Relaxed structures from a DFT study of an O vacancy near the interface of amorphous Al2O3 on amorphous InGaZnO4

They can include metastable forms and reference structures, such as a clean host or a free molecule. Learned potentials proposed many of the starting structures, and made any amorphous part.

A periodic cell (Al52Ga20In20O157Zn20, charge +2), relaxed in HSE06:
269
Lattice="11 0 0 0 11 0 0 0 25.6374" pbc="T T T"
O 0.309 10.086 0.115
Ga 8.308 3.655 0.234
O 7.673 9.583 0.22
In 2.604 4.114 0.421
Zn 3.602 0.441 0.708
O 5.74 7.301 0.736
Zn 7.557 0.489 0.955
In 9.479 9.046 1.013
O 5.684 3.197 1.139
Ga 5.705 5.377 1.094
In 3.604 7.628 1.09
O 1.359 7.79 1.088
O 9.204 5.018 1.211
O 3.847 5.505 1.217
In 0.028 6.089 1.151
O 8.877 2.401 1.634
Zn 10.84 2.603 1.565
Zn 1.411 9.833 1.759
O 3.334 9.816 1.757
O 1.162 4.026 2.02
O 3.566 1.8 2.236
O 6.266 0.364 2.435
O 0.75 0.961 2.385
O 9.644 7.395 2.426
O 8.922 10.54 2.415
Ga 5.409 1.986 2.472
O 6.467 5.581 2.859
Zn 8.485 5.707 2.938
O 4.317 7.62 3.108
Ga 10.368 0.159 3.347
Ga 2.231 1.49 3.449
O 1.1 6.371 3.387
O 0.361 9.521 3.415
Zn 8.341 2.751 3.474
In 4.064 9.663 3.728
O 6.378 2.718 3.84
Ga 1.569 4.58 3.769
Ga 10.846 7.701 3.774
Zn 5.33 4.445 4.058
In 7.433 10.69 4.107
Zn 3.002 6.772 4.237
O 3.395 4.849 4.297
In 6.077 7.277 4.322
O 9.232 4.278 4.353
O 2.677 0.064 4.526
O 9.711 1.437 4.485
O 1.485 2.797 4.483
O 5.938 9.346 4.511
O 8.015 6.871 4.954
O 2.849 8.479 5.144
Zn 1.274 9.576 5.213
Zn 10.703 3.234 5.338
O 8.948 9.964 5.413
O 4.158 2.213 5.503
O 10.859 7.919 5.558
O 7 0.889 5.792
O 6.282 4.273 5.776
O 1.046 4.845 5.802
Ga 5.933 2.407 5.888
In 8.288 5.068 6.039
O 5.002 6.741 6.054
In 2.841 3.75 6.182
Zn 3.129 0.747 6.405
In 9.777 0.547 6.529
In 8.936 8.182 6.568
Zn 0.507 6.452 6.737
O 0.708 10.631 6.703
In 3.851 8.169 6.957
O 10.163 2.565 7.077
O 4.294 10.335 7.186
O 9.595 6.228 7.333
Zn 5.621 5.318 7.399
In 6.566 10.745 7.517
O 7.184 8.719 7.581
O 2.392 2.188 7.654
O 1.766 7.714 7.667
O 4.023 4.298 7.766
O 5.895 2.013 7.901
O 7.625 4.435 7.91
Ga 0.846 9.396 8.054
O 8.522 0.501 8.232
O 10.146 8.87 8.494
Ga 4.142 2.607 8.595
In 8.013 2.55 8.569
In 0.458 2.776 8.772
O 4.334 8.308 8.991
Zn 8.869 5.416 9.053
Ga 4.089 10.168 9.102
O 5.874 6.07 9.205
O 2.128 9.721 9.341
In 6.447 8.071 9.434
O 0.18 0.832 9.454
O 3.899 0.962 9.634
Zn 2.221 7.577 9.616
O 6.007 10.284 9.577
O 9.59 3.633 9.666
O 1.652 3.869 10.046
Ga 9.965 7.918 10.091
Zn 1.924 0.397 10.247
O 8.331 7.001 10.164
In 9.409 0.206 10.301
O 4.471 3.47 10.324
Ga 4.716 5.324 10.386
O 0.437 6.889 10.415
Zn 5.881 1.06 10.549
O 7.777 1.676 10.525
O 3.238 6.457 10.758
O 9.674 9.361 11.235
Ga 2.881 3.071 11.258
In 1.078 5.268 11.631
In 9.092 2.956 11.7
O 2.158 1.487 11.762
O 3.32 9.414 11.858
O 5.448 5.954 12.025
Zn 7.509 6.359 11.985
Ga 4.209 7.569 11.983
O 5.822 8.545 12.08
O 10.009 1.005 12.237
O 5.202 1.186 12.327
O 10.947 3.551 12.371
O 8.152 4.632 12.46
O 2.785 4.307 12.577
Zn 4.875 10.334 12.617
Ga 0.737 1.319 12.882
Ga 9.726 8.989 13.048
O 8.248 7.819 13.232
Ga 2.178 9.122 13.287
Zn 4.357 4.931 13.44
O 0.451 8.286 13.396
O 3.211 7.389 13.498
O 0.377 5.612 13.614
Ga 5.984 2.017 13.709
O 7.852 2.202 13.748
Ga 6.632 8.483 13.819
O 1.364 10.782 13.79
O 5.875 3.826 13.992
Al 7.703 4.126 14.091
Al 10.928 3.988 14.15
O 6.225 10.235 14.178
O 0.447 2.236 14.443
O 9.451 10.066 14.519
Al 0.541 6.983 14.613
In 9.316 1.17 14.89
O 9.314 3.852 14.964
O 7.389 5.646 15.069
O 2.958 9.278 15.082
O 4.07 5.725 15.336
Al 3.541 7.549 15.308
O 5.667 7.657 15.273
O 5.342 1.513 15.412
Al 1.773 10.506 15.524
O 10.123 7.301 15.595
O 1.889 6.768 15.682
O 2.984 3.384 15.763
Al 6.175 10.992 15.761
Al 5.756 5.781 15.864
O 0.634 4.256 15.957
Al 2.397 5.054 16.037
Al 9.739 9.047 15.97
Al 1.28 2.519 16.108
Al 8.575 6.549 16.074
O 7.83 0.379 16.29
O 2.121 1.003 16.295
O 8.117 8.322 16.344
Al 4.541 2.818 16.384
O 0.346 9.753 16.358
O 10.421 1.931 16.668
Al 9.68 3.618 16.771
O 5.667 4.176 16.793
O 5.471 9.806 16.846
Al 6.452 8.277 16.956
O 8.868 5.223 17.25
O 7.987 2.897 17.341
O 3.862 7.715 17.271
O 6.607 6.447 17.406
Al 7.188 4.429 17.672
Al 7.866 1.229 17.841
O 2.429 5.245 17.812
O 2.658 10.224 17.757
O 4.216 1.974 17.888
Al 4.102 9.355 17.851
Al 2.573 1.083 18.127
O 1.484 2.627 18.072
Al 0.908 9.646 18.056
Al 2.644 6.911 18.306
O 1.313 8.012 18.541
O 10.287 3.593 18.563
O 10.152 9.162 18.622
O 6.428 0.602 18.656
Al 10.826 1.844 18.653
Al 1.107 4.355 18.677
O 6.7 8.556 18.734
O 0.801 0.255 18.86
O 9.258 0.903 18.864
O 0.085 5.808 18.948
Al 7.172 6.857 19.188
Al 9.415 5.121 19.275
Al 10.66 7.509 19.304
Al 5.041 1.588 19.427
O 7.407 4.835 19.384
O 8.907 6.9 19.392
O 4.5 9.414 19.642
Al 9.452 10.367 19.692
Al 6.343 10.035 19.784
O 3.305 0.951 19.88
O 3.392 6.797 19.916
O 1.869 4.292 20.346
O 5.862 2.918 20.411
O 5.894 6.48 20.378
O 0.463 1.933 20.538
O 7.957 10.201 20.526
Al 0.963 0.244 20.714
Al 4.773 7.836 20.72
Al 6.091 4.731 20.819
O 5.543 0.451 20.88
Al 3.769 10.569 20.948
O 9.726 4.726 20.994
O 0.107 7.537 21.019
O 2.07 9.882 21
Al 2.91 5.549 21.059
O 10.447 10.45 21.114
Al 1.309 3.071 21.491
O 6.104 8.875 21.467
Al 6.472 1.809 21.726
O 4.327 4.661 21.669
Al 0.019 5.819 21.835
Al 1.658 8.184 21.806
O 3.577 8.198 22.037
Al 7.533 9.613 22.124
O 8.136 2.369 22.19
O 1.784 6.301 22.177
O 7.118 4.91 22.348
Al 8.787 4.205 22.42
O 2.705 2.444 22.453
O 0.46 3.999 22.672
Al 10.488 10.111 22.828
O 3.922 10.93 22.771
O 0.935 0.458 22.924
Al 4.104 3.429 22.91
O 8.995 8.999 22.907
O 7.03 0.139 23.058
O 5.556 2.442 23.132
O 9.772 5.984 23.098
Al 2.582 0.889 23.332
O 0.715 8.825 23.274
Al 8.348 1.401 23.675
O 5 6.437 23.73
Al 4.174 7.934 23.657
Al 6.572 5.798 23.801
Al 9.252 7.461 23.781
Al 5.379 10.845 23.803
O 9.747 0.384 23.998
O 9.214 3.659 24.159
Al 10.977 3.88 24.322
O 7.577 7.201 24.281
O 5.41 9.141 24.256
O 3.978 3.467 24.68
Al 0.439 0.7 24.778
O 2.858 8.18 24.787
O 2.259 0.773 25.029
Al 1.054 8.446 25.003
O 7.456 1.963 25.124
Al 5.627 2.586 25.055
O 5.131 0.83 25.232
O 6.74 4.694 25.219
O 0.937 5.064 25.202
O 10.281 7.696 25.223
O 0.262 2.403 25.281
Al 6.607 8.324 25.28

A periodic cell (Al52Ga20In20O157Zn20, charge +1, net moment 1 μB), relaxed in HSE06:
269
Lattice="11 0 0 0 11 0 0 0 25.6374" pbc="T T T"
O 0.276 10.085 0.149
Ga 8.31 3.661 0.237
O 7.549 9.53 0.291
In 2.611 3.954 0.566
O 5.67 7.218 0.638
Zn 6.833 0.301 0.745
Zn 3.674 0.453 0.698
O 9.063 5.211 1.017
Ga 5.679 5.325 1.063
In 10.992 6.093 1.13
In 3.553 7.57 1.081
O 1.333 7.756 1.076
In 9.398 9.116 1.095
O 5.798 3.237 1.168
O 3.821 5.447 1.279
O 8.972 2.577 1.644
Zn 10.868 2.713 1.556
O 3.261 9.759 1.613
Zn 1.381 9.774 1.783
O 3.29 2.199 1.851
O 0.947 4.286 2.113
O 5.448 0.36 2.164
O 0.669 1.032 2.32
Ga 5.26 2.17 2.549
O 9.652 7.462 2.48
O 8.836 10.573 2.584
O 6.428 5.604 2.829
Zn 8.457 5.691 2.836
O 4.369 7.716 3.079
Ga 2.195 1.633 3.239
Ga 10.362 0.227 3.356
Zn 8.563 2.751 3.516
O 1.133 6.59 3.547
O 0.384 9.614 3.488
In 4.274 9.878 3.472
O 6.767 1.929 3.834
Zn 5.112 4.582 3.929
Ga 1.399 4.753 3.883
Ga 10.793 7.823 3.894
O 2.864 0.265 4.237
O 9.189 4.426 4.207
Zn 2.964 6.997 4.221
In 6.096 7.366 4.298
O 1.608 2.906 4.384
O 3.282 5.039 4.426
O 6.078 9.459 4.388
In 7.515 10.897 4.352
O 9.873 1.434 4.639
O 7.947 6.946 5.075
O 3.01 8.695 5.131
Zn 1.578 9.94 5.066
O 6.24 4.162 5.479
Ga 5.947 2.342 5.574
Zn 0.072 2.921 5.67
O 10.757 7.989 5.679
O 8.9 10.024 5.658
O 0.907 4.846 5.799
In 8.288 5.038 5.939
O 5.095 6.768 6.084
O 7.001 0.981 6.184
In 2.848 3.852 6.194
O 4.24 2.184 6.256
Zn 0.405 6.46 6.711
In 8.822 8.182 6.678
O 0.882 10.663 6.732
In 9.824 0.484 6.777
Zn 2.864 0.858 6.927
In 3.945 8.232 6.935
O 1.569 2.454 7.145
O 9.809 2.576 7.158
O 4.293 10.336 7.26
Zn 5.649 5.341 7.377
O 9.503 6.208 7.352
O 1.833 7.623 7.619
O 4.017 4.339 7.845
O 7.463 4.427 7.766
O 7.117 8.768 7.826
In 6.513 10.787 7.797
Ga 0.897 9.231 7.912
O 8.523 0.391 8.459
In 8.103 2.562 8.543
O 10.194 8.854 8.476
O 6.079 1.9 8.648
Ga 4.405 2.687 8.573
In 0.318 3.02 8.774
O 3.374 1.14 9.005
Zn 8.613 5.507 8.992
O 4.26 8.301 9.034
Ga 3.944 10.195 9.14
O 5.899 6.061 9.271
O 2.04 9.741 9.331
O 0.016 1.075 9.48
O 9.498 3.83 9.643
Zn 2.287 7.573 9.591
In 6.336 8.093 9.634
O 5.708 10.398 9.841
Zn 1.734 0.525 10.04
O 1.664 3.94 10.028
Ga 9.997 7.938 10.089
O 8.339 7.058 10.206
O 4.493 3.442 10.37
Ga 4.727 5.292 10.428
O 0.499 6.966 10.434
In 9.437 0.231 10.463
Zn 6.082 1.31 10.562
O 7.99 1.735 10.678
O 3.234 6.42 10.797
Ga 2.846 3.063 11.204
O 9.757 9.371 11.288
In 1.198 5.37 11.633
O 2.184 1.429 11.656
In 9.185 3.08 11.695
O 3.406 9.36 11.86
Zn 7.541 6.369 11.985
Ga 4.235 7.532 12.005
O 5.919 8.473 11.98
O 5.449 5.939 12.065
O 5.24 1.231 12.261
O 10.979 3.709 12.308
Zn 5.025 10.336 12.372
O 10.111 1.045 12.519
O 8.12 4.645 12.47
O 2.83 4.266 12.558
Ga 0.918 1.275 12.963
Ga 9.813 8.939 13.09
O 8.309 7.798 13.243
Ga 2.291 9.13 13.326
O 0.55 8.295 13.441
Zn 4.358 4.901 13.467
O 3.264 7.375 13.535
Ga 5.971 2.04 13.693
O 0.594 5.637 13.673
O 7.827 2.22 13.783
Ga 6.691 8.469 13.793
O 1.508 10.774 13.869
O 5.885 3.839 14.039
Al 0.058 4.025 14.104
Al 7.746 4.104 14.101
O 6.264 10.22 14.083
O 0.845 2.439 14.347
O 9.512 10.006 14.551
Al 0.648 7.01 14.674
In 9.326 1.117 14.769
O 9.427 3.857 14.878
O 7.457 5.618 15.077
O 3.075 9.262 15.119
O 5.735 7.642 15.243
Al 3.633 7.539 15.339
O 5.343 1.482 15.379
O 4.126 5.724 15.364
O 10.194 7.285 15.614
Al 1.902 10.477 15.613
Al 6.202 10.964 15.683
O 3.057 3.413 15.8
O 1.971 6.798 15.773
Al 5.823 5.743 15.857
Al 9.813 9.028 16.02
Al 1.377 2.533 16.078
O 0.674 4.275 16.06
Al 2.454 5.066 16.082
Al 8.638 6.533 16.075
O 7.849 0.35 16.222
O 2.212 1.017 16.309
Al 4.602 2.804 16.382
O 8.181 8.3 16.352
O 0.437 9.72 16.375
O 10.499 1.903 16.494
Al 9.795 3.602 16.693
O 5.739 4.148 16.796
O 5.527 9.792 16.803
Al 6.509 8.262 16.939
O 8.934 5.188 17.223
O 8.068 2.861 17.265
O 3.954 7.704 17.292
O 6.662 6.438 17.384
Al 7.275 4.378 17.642
O 2.711 10.207 17.723
Al 7.915 1.197 17.77
Al 4.171 9.354 17.834
O 4.279 1.967 17.885
O 2.51 5.236 17.852
Al 2.632 1.085 18.131
O 1.526 2.603 18.074
Al 0.967 9.628 18.082
Al 2.713 6.91 18.313
O 10.326 3.548 18.527
O 6.489 0.587 18.628
Al 1.145 4.343 18.641
O 1.372 7.998 18.571
O 10.193 9.133 18.586
Al 10.89 1.823 18.668
O 6.739 8.546 18.716
O 9.321 0.866 18.783
O 0.853 0.235 18.88
O 0.116 5.787 18.903
Al 9.456 5.093 19.244
Al 7.212 6.837 19.158
Al 10.7 7.479 19.29
Al 5.107 1.572 19.415
O 7.462 4.807 19.35
O 8.947 6.88 19.357
O 4.543 9.406 19.623
Al 9.491 10.346 19.654
Al 6.385 10.027 19.764
O 3.364 0.937 19.861
O 3.448 6.788 19.925
O 1.882 4.29 20.334
O 5.923 2.902 20.383
O 5.945 6.463 20.355
O 0.476 1.93 20.529
O 8.001 10.187 20.494
Al 4.821 7.819 20.726
Al 0.967 0.24 20.768
Al 6.131 4.707 20.787
O 5.602 0.439 20.859
Al 3.783 10.539 20.915
O 9.768 4.73 20.974
Al 2.941 5.534 21.047
O 0.124 7.517 21.01
O 2.079 9.864 20.961
O 10.45 10.424 21.1
Al 1.327 3.072 21.48
O 6.146 8.872 21.454
O 4.357 4.636 21.639
Al 6.524 1.802 21.717
Al 0.049 5.811 21.844
Al 1.675 8.184 21.796
O 3.597 8.238 22.01
Al 7.572 9.627 22.101
O 8.185 2.368 22.168
O 1.82 6.304 22.163
O 7.167 4.9 22.3
O 2.719 2.454 22.449
Al 8.833 4.189 22.401
O 0.477 4.003 22.66
O 3.936 10.942 22.712
O 0.962 0.46 22.835
Al 10.491 10.109 22.824
Al 4.12 3.436 22.917
O 9.003 8.993 22.915
O 7.072 0.15 23.033
O 5.59 2.466 23.091
O 9.8 5.97 23.116
Al 2.594 0.882 23.297
O 0.719 8.832 23.271
O 5.019 6.46 23.61
Al 4.151 7.931 23.639
Al 8.428 1.483 23.709
Al 6.567 5.777 23.733
Al 5.4 10.844 23.706
Al 9.252 7.449 23.799
O 9.799 0.399 23.986
O 9.259 3.563 24.136
O 5.393 9.149 24.228
Al 0.034 3.855 24.324
O 7.568 7.171 24.251
O 4.011 3.48 24.686
Al 0.473 0.677 24.815
O 2.825 8.117 24.756
O 2.292 0.67 24.978
Al 5.694 2.691 25.011
Al 1.026 8.444 25.012
O 5.203 0.847 25.139
O 7.466 1.964 25.141
O 6.668 4.606 25.096
O 0.99 5 25.236
O 10.232 7.755 25.247
Al 6.56 8.259 25.232
O 0.364 2.39 25.283

A periodic cell (Al52Ga20In20O157Zn20), relaxed in HSE06:
269
Lattice="11 0 0 0 11 0 0 0 25.6374" pbc="T T T"
Ga 8.235 3.666 0.308
O 7.523 9.556 0.316
O 0.225 10.072 0.269
In 2.594 3.973 0.538
O 5.68 7.214 0.617
Zn 3.621 0.511 0.673
Zn 6.771 0.333 0.773
O 9.037 5.217 1.034
O 5.843 3.229 1.143
Ga 5.678 5.311 1.076
In 10.965 6.117 1.139
In 3.57 7.568 1.067
O 1.342 7.747 1.073
In 9.367 9.116 1.126
O 3.818 5.453 1.255
Zn 10.848 2.833 1.644
O 3.271 9.779 1.56
O 3.15 2.222 1.68
O 8.969 2.586 1.668
Zn 1.411 9.67 1.846
O 0.919 4.388 2.148
O 5.398 0.465 2.183
O 0.633 1.093 2.291
O 9.663 7.472 2.499
O 8.86 10.561 2.617
Ga 5.255 2.289 2.658
O 6.406 5.606 2.845
Zn 8.432 5.693 2.864
O 4.341 7.751 3.06
Ga 2.204 1.693 3.173
Ga 10.384 0.246 3.35
In 4.31 9.928 3.417
O 0.405 9.634 3.526
Zn 8.607 2.75 3.562
O 1.141 6.656 3.608
O 6.919 1.865 3.858
Zn 5.037 4.409 3.898
Ga 1.41 4.814 3.918
Ga 10.781 7.854 3.937
O 2.87 0.304 4.153
O 9.208 4.443 4.223
Zn 2.97 7.058 4.256
In 6.064 7.323 4.275
O 6.098 9.43 4.327
O 1.647 2.946 4.363
In 7.52 10.879 4.378
O 3.271 5.116 4.485
O 9.965 1.427 4.682
O 7.933 6.944 5.077
Zn 1.634 10.024 5.062
O 3.043 8.759 5.152
Ga 5.931 2.342 5.512
O 6.237 4.175 5.514
Zn 0.097 2.916 5.662
O 10.73 8.002 5.722
O 8.893 10.026 5.692
O 0.888 4.843 5.822
In 8.264 5.034 5.946
O 5.112 6.803 6.106
O 6.941 0.969 6.206
In 2.855 3.876 6.205
O 4.264 2.203 6.395
Zn 0.383 6.457 6.722
In 8.791 8.178 6.689
O 0.903 10.673 6.749
In 9.837 0.487 6.784
In 3.959 8.253 6.95
Zn 2.842 0.864 6.995
O 1.569 2.464 7.145
O 9.814 2.577 7.17
Zn 5.646 5.331 7.35
O 4.289 10.348 7.304
O 9.482 6.213 7.368
O 1.835 7.615 7.62
O 7.465 4.42 7.79
In 6.497 10.807 7.835
O 3.997 4.383 7.878
O 7.108 8.788 7.858
Ga 0.893 9.216 7.9
O 8.526 0.393 8.469
In 8.106 2.56 8.543
Ga 4.418 2.679 8.501
O 10.194 8.861 8.495
O 6.089 1.899 8.681
In 0.31 3.024 8.771
O 3.366 1.147 9.036
Zn 8.599 5.506 9.003
O 4.257 8.302 9.058
Ga 3.934 10.194 9.181
O 5.907 6.061 9.264
O 2.027 9.733 9.336
O 0.003 1.088 9.505
Zn 2.284 7.566 9.589
In 6.333 8.085 9.646
O 9.498 3.831 9.654
O 5.688 10.409 9.901
Zn 1.717 0.515 10.044
O 1.663 3.931 10.025
Ga 10 7.936 10.1
O 8.342 7.056 10.222
O 4.505 3.422 10.349
Ga 4.722 5.273 10.391
O 0.5 6.96 10.442
In 9.423 0.219 10.466
Zn 6.056 1.375 10.583
O 7.989 1.729 10.701
O 3.23 6.4 10.786
Ga 2.86 3.042 11.177
O 9.754 9.367 11.307
In 1.21 5.354 11.627
O 2.183 1.419 11.655
In 9.195 3.077 11.69
O 3.419 9.34 11.845
O 5.445 5.917 12.045
Zn 7.535 6.356 11.982
Ga 4.237 7.507 11.993
O 5.93 8.445 11.981
O 5.229 1.229 12.282
O 10.985 3.7 12.311
Zn 5.061 10.321 12.306
O 2.837 4.239 12.543
O 8.117 4.631 12.469
O 10.114 1.033 12.551
Ga 0.928 1.27 12.968
Ga 9.819 8.928 13.11
O 8.316 7.779 13.255
Ga 2.309 9.123 13.316
Zn 4.36 4.881 13.449
O 0.562 8.291 13.439
O 3.269 7.36 13.526
Ga 5.967 2.029 13.712
O 0.605 5.633 13.665
O 7.822 2.209 13.804
Ga 6.697 8.456 13.794
O 1.53 10.766 13.864
O 5.885 3.831 14.043
Al 0.071 4.02 14.104
Al 7.748 4.087 14.099
O 6.276 10.208 14.072
O 0.868 2.44 14.344
O 9.521 9.981 14.581
Al 0.661 7.005 14.668
In 9.329 1.091 14.762
O 9.435 3.861 14.869
O 7.457 5.602 15.074
O 3.1 9.25 15.107
O 5.737 7.623 15.238
Al 3.643 7.525 15.331
O 5.339 1.463 15.395
O 4.128 5.709 15.355
O 10.21 7.271 15.616
Al 1.929 10.466 15.606
Al 6.203 10.943 15.675
O 3.066 3.405 15.804
Al 5.821 5.719 15.85
O 1.982 6.79 15.769
O 0.683 4.272 16.044
Al 1.389 2.527 16.074
Al 2.46 5.058 16.081
Al 8.651 6.516 16.053
Al 9.831 9.009 16.063
O 7.845 0.336 16.215
O 2.226 1.008 16.302
O 8.185 8.272 16.348
Al 4.599 2.784 16.399
O 0.471 9.696 16.357
O 10.503 1.898 16.48
Al 9.793 3.595 16.68
O 5.735 4.129 16.797
O 5.536 9.767 16.793
Al 6.515 8.236 16.934
O 8.065 2.852 17.249
O 8.931 5.181 17.212
O 3.958 7.683 17.291
O 6.649 6.413 17.385
Al 7.274 4.37 17.635
O 2.731 10.19 17.706
Al 7.899 1.189 17.759
Al 4.186 9.332 17.831
O 4.274 1.959 17.908
O 2.512 5.224 17.854
Al 2.625 1.071 18.129
O 1.528 2.603 18.05
Al 0.991 9.612 18.064
Al 2.719 6.896 18.318
O 10.32 3.544 18.503
O 10.182 9.116 18.518
O 6.479 0.573 18.62
Al 10.882 1.816 18.634
Al 1.143 4.329 18.642
O 1.369 7.978 18.556
O 9.318 0.848 18.745
O 6.745 8.527 18.708
O 0.862 0.231 18.822
O 0.114 5.777 18.887
Al 9.456 5.084 19.227
Al 7.208 6.819 19.155
O 7.47 4.786 19.345
O 8.945 6.871 19.346
Al 10.698 7.467 19.273
Al 5.104 1.55 19.438
O 4.551 9.376 19.616
Al 9.478 10.325 19.61
Al 6.379 10.006 19.765
O 3.334 0.912 19.869
O 3.443 6.773 19.935
O 1.859 4.279 20.345
O 5.941 6.434 20.345
O 0.454 1.936 20.449
O 5.946 2.863 20.408
O 7.997 10.189 20.473
Al 0.98 0.229 20.709
Al 4.832 7.797 20.735
O 5.581 0.404 20.849
Al 6.134 4.676 20.792
O 2.067 9.79 20.853
Al 3.758 10.495 20.908
O 9.774 4.739 20.961
O 0.116 7.506 21
O 10.453 10.388 21.03
Al 2.934 5.513 21.051
O 6.176 8.842 21.442
Al 1.29 3.035 21.473
O 4.358 4.615 21.625
Al 6.556 1.735 21.755
Al 0.047 5.811 21.838
Al 1.671 8.19 21.771
O 3.602 8.259 22.001
Al 7.583 9.648 22.097
O 8.216 2.378 22.166
O 1.815 6.302 22.162
O 7.176 4.907 22.298
Al 8.841 4.205 22.386
O 2.699 2.47 22.457
O 0.998 0.47 22.561
O 0.439 3.972 22.664
O 3.897 10.939 22.701
Al 10.558 10.196 22.783
Al 4.124 3.415 22.905
O 9.039 9.064 22.924
O 7.034 0.16 22.983
O 5.595 2.453 23.088
O 9.789 5.978 23.112
Al 2.521 0.868 23.248
O 0.742 8.881 23.271
O 5.029 6.48 23.564
Al 4.151 7.944 23.631
Al 6.578 5.805 23.725
Al 5.378 10.857 23.685
Al 8.575 1.666 23.767
Al 9.265 7.492 23.776
O 9.915 0.49 24.009
O 9.255 3.515 24.14
O 7.574 7.218 24.221
O 5.381 9.164 24.224
Al 0.028 3.86 24.341
O 4.02 3.496 24.667
O 2.818 8.102 24.746
O 2.182 0.597 24.915
Al 5.682 2.68 25.005
Al 1.025 8.447 25.012
Al 0.415 0.701 25.104
O 5.17 0.85 25.126
O 7.471 1.964 25.142
O 6.684 4.641 25.086
O 0.969 5.029 25.23
O 10.236 7.766 25.24
Al 6.557 8.283 25.226
O 0.367 2.445 25.372
